Relaxed surfaces of WMnP2 (P21/m)

Miller indices refer to the conventional cell with roughly a = 5.5 Å, b = 3.2 Å, c = 6.1 Å, beta = 90.3°. A slab's termination, or an adsorbate's site, needn't be the most stable one. Unless it was free, the lattice is the bulk crystal's, which may come from another functional.

A (101) slab (8 Mn, 16 P and 8 W atoms), relaxed in RPBE:
32
Lattice="3.2609 0 0 0 8.3267 0 0 0 30.3147" pbc="T T F"
P 0.815 2.803 7.347
P 0.815 6.444 8.025
W 2.446 4.49 8.18
Mn 0.815 0.471 8.256
W 0.815 2.851 9.83
Mn 2.446 6.919 9.759
P 2.446 0.942 9.971
P 2.446 4.578 10.581
P 0.815 6.568 11.465
P 0.815 1.865 12.181
Mn 0.815 4.229 12.307
W 2.446 8.274 12.288
Mn 2.446 2.308 13.899
W 0.815 6.568 13.92
P 2.446 4.658 14.044
P 2.446 8.288 14.733
P 0.815 1.941 15.581
P 0.815 5.571 16.27
W 2.446 3.661 16.395
Mn 0.815 7.921 16.415
W 0.815 1.955 18.026
Mn 2.446 6 18.008
P 2.446 0.037 18.133
P 2.446 3.661 18.849
P 0.815 5.651 19.734
P 0.815 0.96 20.343
W 2.446 7.378 20.484
Mn 0.815 3.31 20.555
Mn 2.446 1.432 22.058
W 0.815 5.739 22.134
P 2.446 3.785 22.29
P 2.446 7.426 22.967

A (101) slab with H added as an adsorbate (1 H, 16 Mn, 32 P and 16 W atoms, net moment 0.9 μB), relaxed in RPBE with the first 32 atoms held:
65
Lattice="6.5217 0 0 0 8.3267 0 0 0 30.3147" pbc="T T F"
P 0.815 2.803 6.097
P 4.076 2.803 6.097
P 0.815 6.444 6.775
P 4.076 6.444 6.775
W 2.446 4.49 6.93
W 5.707 4.49 6.93
Mn 0.815 0.471 7.006
Mn 4.076 0.471 7.006
Mn 2.446 6.919 8.509
Mn 5.707 6.919 8.509
W 0.815 2.851 8.58
W 4.076 2.851 8.58
P 2.446 0.942 8.721
P 5.707 0.942 8.721
P 2.446 4.578 9.331
P 5.707 4.578 9.331
P 0.815 6.568 10.215
P 4.076 6.568 10.215
P 0.815 1.865 10.931
P 4.076 1.865 10.931
W 2.446 8.274 11.038
W 5.707 8.274 11.038
Mn 0.815 4.229 11.057
Mn 4.076 4.229 11.057
Mn 2.446 2.308 12.649
Mn 5.707 2.308 12.649
W 0.815 6.568 12.67
W 4.076 6.568 12.67
P 2.446 4.658 12.794
P 5.707 4.658 12.794
P 2.446 8.288 13.483
P 5.707 8.288 13.483
P 0.815 1.943 14.322
P 4.076 1.94 14.342
P 0.815 5.571 15.017
P 4.076 5.572 15.021
W 2.45 3.662 15.143
W 5.702 3.662 15.142
Mn 0.815 7.924 15.168
Mn 4.076 7.924 15.169
W 4.076 1.947 16.793
W 0.815 1.966 16.763
Mn 2.444 6.003 16.756
Mn 5.708 6.003 16.756
P 2.443 0.041 16.889
P 5.709 0.041 16.889
P 2.45 3.667 17.595
P 5.702 3.667 17.595
P 0.815 5.648 18.477
P 4.076 5.668 18.486
P 0.815 0.943 19.032
P 4.076 0.983 19.194
W 2.446 7.378 19.24
W 5.706 7.378 19.24
Mn 0.815 3.314 19.264
Mn 4.076 3.302 19.316
Mn 2.277 1.415 20.846
Mn 5.874 1.415 20.845
W 0.814 5.72 20.879
W 4.076 5.721 20.883
P 2.434 3.772 21.018
P 5.718 3.771 21.018
P 2.446 7.401 21.713
P 5.705 7.402 21.713
H 0.814 1.469 21.796

A (101) slab with Cl added as an adsorbate (1 Cl, 16 Mn, 32 P and 16 W atoms, net moment 0.2 μB), relaxed in RPBE with the first 32 atoms held:
65
Lattice="6.5217 0 0 0 8.3267 0 0 0 30.3147" pbc="T T F"
P 0.815 2.803 6.097
P 4.076 2.803 6.097
P 0.815 6.444 6.775
P 4.076 6.444 6.775
W 2.446 4.49 6.93
W 5.707 4.49 6.93
Mn 0.815 0.471 7.006
Mn 4.076 0.471 7.006
Mn 2.446 6.919 8.509
Mn 5.707 6.919 8.509
W 0.815 2.851 8.58
W 4.076 2.851 8.58
P 2.446 0.942 8.721
P 5.707 0.942 8.721
P 2.446 4.578 9.331
P 5.707 4.578 9.331
P 0.815 6.568 10.215
P 4.076 6.568 10.215
P 0.815 1.865 10.931
P 4.076 1.865 10.931
W 2.446 8.274 11.038
W 5.707 8.274 11.038
Mn 0.815 4.229 11.057
Mn 4.076 4.229 11.057
Mn 2.446 2.308 12.649
Mn 5.707 2.308 12.649
W 0.815 6.568 12.67
W 4.076 6.568 12.67
P 2.446 4.658 12.794
P 5.707 4.658 12.794
P 2.446 8.288 13.483
P 5.707 8.288 13.483
P 0.815 1.941 14.332
P 4.076 1.938 14.345
P 0.815 5.569 15.012
P 4.076 5.572 15.018
W 2.45 3.66 15.141
W 5.702 3.66 15.141
Mn 0.815 7.926 15.17
Mn 4.076 7.924 15.168
Mn 2.438 6.019 16.743
Mn 5.714 6.018 16.746
W 4.077 1.948 16.801
W 0.815 1.966 16.779
P 2.443 0.049 16.892
P 5.709 0.049 16.892
P 2.446 3.687 17.582
P 5.706 3.687 17.583
P 4.076 5.696 18.447
P 0.817 5.668 18.46
P 0.815 0.967 19.092
P 4.075 0.985 19.228
W 2.441 7.393 19.244
W 5.711 7.392 19.245
Mn 0.816 3.33 19.253
Mn 4.075 3.303 19.256
W 4.075 5.688 20.829
P 2.452 3.795 20.93
P 5.699 3.795 20.929
W 0.815 5.722 20.861
Mn 2.34 1.403 20.971
Mn 5.809 1.404 20.968
P 2.491 7.335 21.724
P 5.661 7.331 21.724
Cl 0.814 1.629 22.838

A (101) slab (16 Mn, 32 P and 16 W atoms), relaxed in RPBE with the first 32 atoms held:
64
Lattice="6.5217 0 0 0 8.3267 0 0 0 30.3147" pbc="T T F"
P 0.815 2.803 6.097
P 4.076 2.803 6.097
P 0.815 6.444 6.775
P 4.076 6.444 6.775
W 2.446 4.49 6.93
W 5.707 4.49 6.93
Mn 0.815 0.471 7.006
Mn 4.076 0.471 7.006
Mn 2.446 6.919 8.509
Mn 5.707 6.919 8.509
W 0.815 2.851 8.58
W 4.076 2.851 8.58
P 2.446 0.942 8.721
P 5.707 0.942 8.721
P 2.446 4.578 9.331
P 5.707 4.578 9.331
P 0.815 6.568 10.215
P 4.076 6.568 10.215
P 0.815 1.865 10.931
P 4.076 1.865 10.931
W 2.446 8.274 11.038
W 5.707 8.274 11.038
Mn 0.815 4.229 11.057
Mn 4.076 4.229 11.057
Mn 2.446 2.308 12.649
Mn 5.707 2.308 12.649
W 0.815 6.568 12.67
W 4.076 6.568 12.67
P 2.446 4.658 12.794
P 5.707 4.658 12.794
P 2.446 8.288 13.483
P 5.707 8.288 13.483
P 0.815 1.942 14.332
P 4.076 1.942 14.332
P 0.815 5.571 15.019
P 4.076 5.571 15.02
W 2.446 3.662 15.145
W 5.707 3.662 15.144
Mn 0.815 7.922 15.167
Mn 4.076 7.921 15.166
W 0.815 1.958 16.777
W 4.076 1.956 16.777
Mn 2.446 6.001 16.758
Mn 5.706 6.001 16.757
P 2.445 0.039 16.882
P 5.707 0.038 16.881
P 2.446 3.663 17.601
P 5.706 3.663 17.6
P 0.815 5.653 18.484
P 4.076 5.655 18.486
P 0.815 0.963 19.095
P 4.076 0.963 19.094
W 2.444 7.381 19.234
W 5.708 7.38 19.234
Mn 0.815 3.313 19.307
Mn 4.076 3.312 19.306
Mn 2.446 1.436 20.809
Mn 5.706 1.435 20.81
W 0.816 5.744 20.884
W 4.076 5.743 20.885
P 2.448 3.79 21.041
P 5.705 3.788 21.04
P 2.447 7.431 21.717
P 5.706 7.431 21.717
